Relaxed point defects in Ag3PS4 (Pmn21)

Each is one defect in a periodic cell, named by the atoms that it adds and removes. Nearby atoms may have rearranged, and its site needn't be the most stable one. Unless it was free, the lattice is the bulk crystal's, which may come from another functional.

Ag in place of one S atom (Ag25P8S31, charge -3), relaxed in r2SCAN+rVV10:
64
Lattice="7.555 6.9497 -6.3567 7.555 -6.9497 -6.3567 -7.555 6.9497 -6.3567" pbc="T T T"
P 7.516 5.521 -15.904
Ag 3.793 5.932 -15.428
S 9.13 4.385 -15.277
S 5.845 4.469 -15.286
S 4.131 8.313 -14.657
Ag 2.08 5.128 -13.175
Ag 9.625 4.91 -12.892
Ag 2.246 11.824 -12.862
Ag 5.178 4.771 -12.816
P 11.344 1.555 -12.726
P 3.766 8.307 -12.658
P 3.657 1.348 -12.643
Ag 0.178 0.827 -12.482
Ag 7.647 1.26 -12.372
S 2 9.292 -12.287
S 5.456 2.377 -12.128
S 9.701 2.53 -11.953
S 1.236 2.961 -11.886
S 3.951 -0.616 -11.846
S 3.632 6.429 -11.788
S 11.598 -0.204 -11.659
Ag -0.103 5.011 -11.644
S 7.436 5.637 -11.587
S -0.004 12.407 -11.597
Ag -0.896 2.375 -10.206
Ag 1.319 8.885 -9.949
Ag -1.694 8.908 -9.783
P 7.543 -1.303 -9.714
Ag 5.628 2.031 -9.684
Ag 2.238 2.626 -9.714
P 7.568 5.555 -9.557
Ag 9.575 1.97 -9.498
Ag 3.642 -1.2 -9.358
P 0.185 5.635 -9.353
S 9.23 -2.39 -9.163
Ag 3.886 5.844 -9.2
S 5.901 -2.401 -9.146
Ag -3.566 5.722 -9.135
S 9.254 4.536 -8.969
S 7.573 0.587 -8.915
S 5.946 4.476 -8.871
S 0.056 0.466 -8.841
S -1.49 4.403 -8.801
S -0.094 7.494 -8.466
S 3.638 1.14 -8.364
S 1.808 4.723 -8.369
S -3.731 8.118 -8.395
S 3.469 8.24 -8.37
Ag 5.404 -1.46 -6.89
Ag 5.277 4.903 -6.471
Ag -2.095 4.625 -6.437
Ag -0.064 1.007 -6.333
P 3.662 1.373 -6.312
Ag 7.362 0.536 -6.227
S 5.43 -4.258 -6.09
Ag 2.431 4.99 -5.948
S 5.376 2.401 -5.826
S 1.999 2.42 -5.713
S -2.14 2.282 -5.491
S 3.614 -0.46 -5.403
S 0.03 5.729 -5.374
Ag 1.776 2.004 -3.224
Ag -1.872 1.936 -3.021
S 0.007 0.461 -2.314

Ag in place of one S atom (Ag25P8S31, charge -2, atomic moments summing to 0.6 μB), relaxed in r2SCAN+rVV10:
64
Lattice="7.555 6.9497 -6.3567 7.555 -6.9497 -6.3567 -7.555 6.9497 -6.3567" pbc="T T T"
P 7.533 5.494 -15.891
Ag 3.809 5.993 -15.49
S 9.139 4.343 -15.283
S 5.849 4.511 -15.21
S 4.101 8.361 -14.706
Ag 2.488 4.729 -13.194
P 11.288 1.554 -12.694
Ag 5.342 4.81 -12.671
P 3.75 8.336 -12.705
P 3.654 1.292 -12.553
Ag 0.316 0.736 -12.51
Ag 7.616 1.265 -12.379
S 2.002 9.338 -12.304
S 5.432 2.374 -12.049
S 1.167 2.974 -11.971
S 9.667 2.555 -11.917
S 3.979 -0.664 -11.773
Ag 0.076 5.149 -11.826
S 3.59 6.459 -11.831
S 11.481 -0.261 -11.711
S 7.53 -1.156 -11.595
S 7.542 5.681 -11.609
S -0.055 12.366 -11.587
Ag -0.958 2.203 -10.188
Ag 1.208 8.848 -10.038
Ag 2.261 2.578 -9.815
Ag 5.991 1.933 -9.659
Ag -1.769 8.981 -9.702
P 7.606 -1.371 -9.577
P 7.582 5.573 -9.572
Ag 9.43 1.925 -9.491
P 0.123 5.661 -9.472
Ag 3.697 -1.248 -9.268
S 9.324 -2.463 -9.197
Ag 3.924 6.003 -9.225
S 5.927 4.488 -8.971
S 9.239 4.53 -8.953
Ag -3.577 5.674 -9.011
S 5.989 -2.473 -8.947
S -1.466 4.381 -8.899
S 0.15 0.441 -8.838
S 7.658 0.424 -8.572
S 1.799 4.767 -8.591
S -0.131 7.482 -8.5
S 3.745 1.205 -8.425
S -3.768 8.081 -8.324
S 3.421 8.344 -8.35
Ag 5.199 -1.7 -6.706
Ag 2.185 -2.002 -6.573
Ag 5.25 5.053 -6.64
Ag -2.054 4.694 -6.531
Ag -5.319 4.936 -6.497
Ag -0.184 1.037 -6.381
P 3.625 1.456 -6.383
Ag 2.247 5.041 -6.156
S 5.42 -4.331 -6.006
Ag 7.045 0.75 -5.94
S 1.92 2.447 -5.834
S 5.252 2.56 -5.769
S -2.177 2.34 -5.517
S 3.642 -0.354 -5.383
Ag 1.818 1.945 -3.337
Ag -1.917 1.892 -3.05
S 0.013 0.482 -2.343

P in place of one S atom (Ag24P9S31, charge -1), loosely relaxed in r2SCAN+rVV10:
64
Lattice="7.555 6.9497 -6.3567 7.555 -6.9497 -6.3567 -7.555 6.9497 -6.3567" pbc="T T T"
P 7.554 5.619 -15.903
Ag 3.821 5.844 -15.471
S 5.907 4.458 -15.317
S 9.2 4.457 -15.317
S 3.745 8.278 -14.743
Ag 2.207 4.986 -12.923
Ag 5.383 5.017 -12.93
P 3.803 1.421 -12.75
P 11.302 1.422 -12.749
P 3.775 8.365 -12.712
Ag 7.552 1.113 -12.316
Ag -0.002 8.066 -12.319
Ag -0.003 1.103 -12.174
S 2.148 2.503 -12.191
S 5.458 2.5 -12.146
S 9.647 2.5 -12.146
S 2.116 9.429 -12.099
S 3.811 -0.396 -11.779
S 11.294 -0.396 -11.779
S 3.772 6.53 -11.77
S -0.002 5.631 -11.592
S -0.002 12.53 -11.617
S 7.553 5.63 -11.528
Ag -1.577 1.934 -9.823
Ag 1.574 1.937 -9.823
Ag 5.976 2.01 -9.722
Ag 9.128 2.009 -9.723
Ag -1.548 8.955 -9.691
Ag 1.547 8.954 -9.689
P 7.553 -1.41 -9.569
P -0.002 5.513 -9.549
P 7.553 5.536 -9.5
Ag 3.732 -1.107 -9.113
Ag -3.773 5.809 -9.126
Ag 3.768 5.81 -9.125
S 5.886 -2.469 -8.975
S 9.22 -2.468 -8.976
S -1.665 4.441 -8.968
S 1.661 4.441 -8.967
S 5.889 4.462 -8.904
S 9.216 4.46 -8.904
P 0 0.559 -8.669
S 7.552 0.414 -8.617
S -0.002 7.337 -8.596
S 3.806 1.326 -8.386
S -3.754 8.241 -8.429
S 3.753 8.242 -8.429
Ag 5.346 -1.965 -6.565
Ag 2.169 -1.933 -6.572
Ag -2.219 4.91 -6.542
Ag 2.214 4.911 -6.541
Ag -5.351 4.964 -6.486
Ag 5.347 4.965 -6.486
P 3.776 1.415 -6.356
Ag -0.002 0.963 -6.264
S 5.403 -4.447 -5.832
S -2.107 2.45 -5.736
S 2.104 2.45 -5.735
S 5.435 2.479 -5.743
S 3.78 -0.42 -5.412
S -0.004 5.637 -5.25
Ag -1.562 1.976 -3.329
Ag 1.562 1.977 -3.326
S -0.002 0.405 -2.188

P in place of one Ag atom (Ag23P9S32, charge +2), loosely relaxed in r2SCAN+rVV10:
64
Lattice="7.555 6.9497 -6.3567 7.555 -6.9497 -6.3567 -7.555 6.9497 -6.3567" pbc="T T T"
S 7.563 6.377 -17.979
P 7.559 5.769 -15.883
S 5.905 4.627 -15.558
S 9.213 4.628 -15.553
Ag 3.672 5.875 -15.471
S 3.748 8.314 -14.787
Ag 5.405 4.934 -13.046
Ag 9.697 4.923 -13.039
Ag 2.109 4.835 -12.857
P 3.933 1.308 -12.791
P 11.179 1.315 -12.785
P 3.765 8.342 -12.729
Ag 7.552 0.982 -12.343
Ag -0.005 8.077 -12.338
S 5.517 2.459 -12.198
S 9.585 2.455 -12.189
S 2.247 2.346 -12.053
S 2.107 9.431 -12.146
S 3.769 6.464 -11.891
S 3.846 -0.487 -11.811
S 11.268 -0.483 -11.808
P 0.018 1.544 -11.61
S 7.552 5.61 -11.604
S -0.004 5.667 -11.59
Ag 6.061 1.939 -9.774
Ag 9.065 1.941 -9.756
Ag -1.578 8.953 -9.748
Ag 1.571 8.959 -9.75
Ag -1.646 1.99 -9.609
Ag 1.651 1.984 -9.604
P 7.554 5.484 -9.56
P -0.002 5.56 -9.551
P 7.554 -1.482 -9.511
Ag -3.827 5.866 -9.33
Ag 3.829 5.864 -9.318
Ag 3.88 -1.06 -9.112
S 5.886 4.406 -8.998
S 9.227 4.412 -9.001
S -1.682 4.52 -8.959
S 1.677 4.519 -8.961
S 5.884 -2.551 -8.925
S 9.218 -2.557 -8.92
S 7.554 0.352 -8.576
S -0.002 7.398 -8.604
S -3.753 8.257 -8.451
S -0.002 0.529 -8.391
S 3.815 1.38 -8.431
S 3.743 8.256 -8.447
Ag -5.168 4.921 -6.69
Ag 5.173 4.927 -6.687
Ag 5.442 -2.117 -6.503
Ag -2.108 4.864 -6.525
Ag 2.115 4.874 -6.528
P 3.784 1.398 -6.371
S 5.441 2.484 -5.781
S 5.306 -4.597 -5.698
Ag -0.007 1.122 -5.741
S -2.147 2.435 -5.712
S 2.136 2.438 -5.719
S 3.78 -0.484 -5.542
S 0.002 5.553 -5.192
Ag -1.535 1.913 -3.289
Ag 1.522 1.909 -3.299
S -0.004 0.31 -2.161

P in place of one Ag atom (Ag23P9S32, charge +1, atomic moments summing to 0.6 μB), loosely relaxed in r2SCAN+rVV10:
64
Lattice="7.555 6.9497 -6.3567 7.555 -6.9497 -6.3567 -7.555 6.9497 -6.3567" pbc="T T T"
S 7.564 6.315 -17.968
P 7.558 5.754 -15.824
S 5.908 4.587 -15.507
S 9.207 4.588 -15.497
Ag 3.708 5.866 -15.519
S 3.786 8.289 -14.79
Ag 5.388 4.902 -13.008
Ag 9.713 4.898 -12.996
Ag 2.124 4.839 -12.859
P 3.928 1.357 -12.761
P 11.184 1.36 -12.757
P 3.766 8.346 -12.746
Ag 7.554 0.894 -12.427
Ag -0.004 8.071 -12.359
S 5.589 2.425 -12.207
S 9.519 2.421 -12.201
S 2.101 9.435 -12.175
S 2.33 2.42 -11.987
S 3.774 6.476 -11.884
S 3.831 -0.472 -11.818
S 11.284 -0.47 -11.814
P 0.015 1.447 -11.756
S 7.55 5.607 -11.61
S -0.002 5.654 -11.61
Ag 6.012 1.934 -9.755
Ag -1.585 8.977 -9.768
Ag 1.582 8.981 -9.769
Ag 9.106 1.934 -9.746
Ag -1.519 2.042 -9.569
Ag 1.515 2.042 -9.557
P 7.553 5.482 -9.573
P -0.002 5.568 -9.57
P 7.554 -1.485 -9.513
Ag -3.833 5.891 -9.324
Ag 3.83 5.888 -9.315
Ag 3.848 -1.076 -9.167
S 5.885 4.401 -9.012
S 9.224 4.404 -9.013
S -1.684 4.535 -8.97
S 1.679 4.534 -8.968
S 5.881 -2.543 -8.925
S 9.225 -2.545 -8.922
S -0.001 7.412 -8.661
S 7.554 0.357 -8.603
S 3.771 1.345 -8.436
S -3.74 8.273 -8.43
S 3.734 8.271 -8.428
S -0.006 0.465 -8.308
Ag -5.147 4.925 -6.706
Ag 5.145 4.926 -6.706
Ag 5.429 -2.109 -6.504
Ag -2.13 4.884 -6.533
Ag 2.134 4.888 -6.532
P 3.784 1.398 -6.391
S 5.448 2.486 -5.815
Ag -0.004 1.141 -5.701
S -2.154 2.45 -5.707
S 2.149 2.45 -5.71
S 5.228 -4.527 -5.638
S 3.778 -0.473 -5.531
S 0.001 5.507 -5.197
Ag -1.538 1.918 -3.278
Ag 1.53 1.918 -3.283
S -0.002 0.302 -2.175
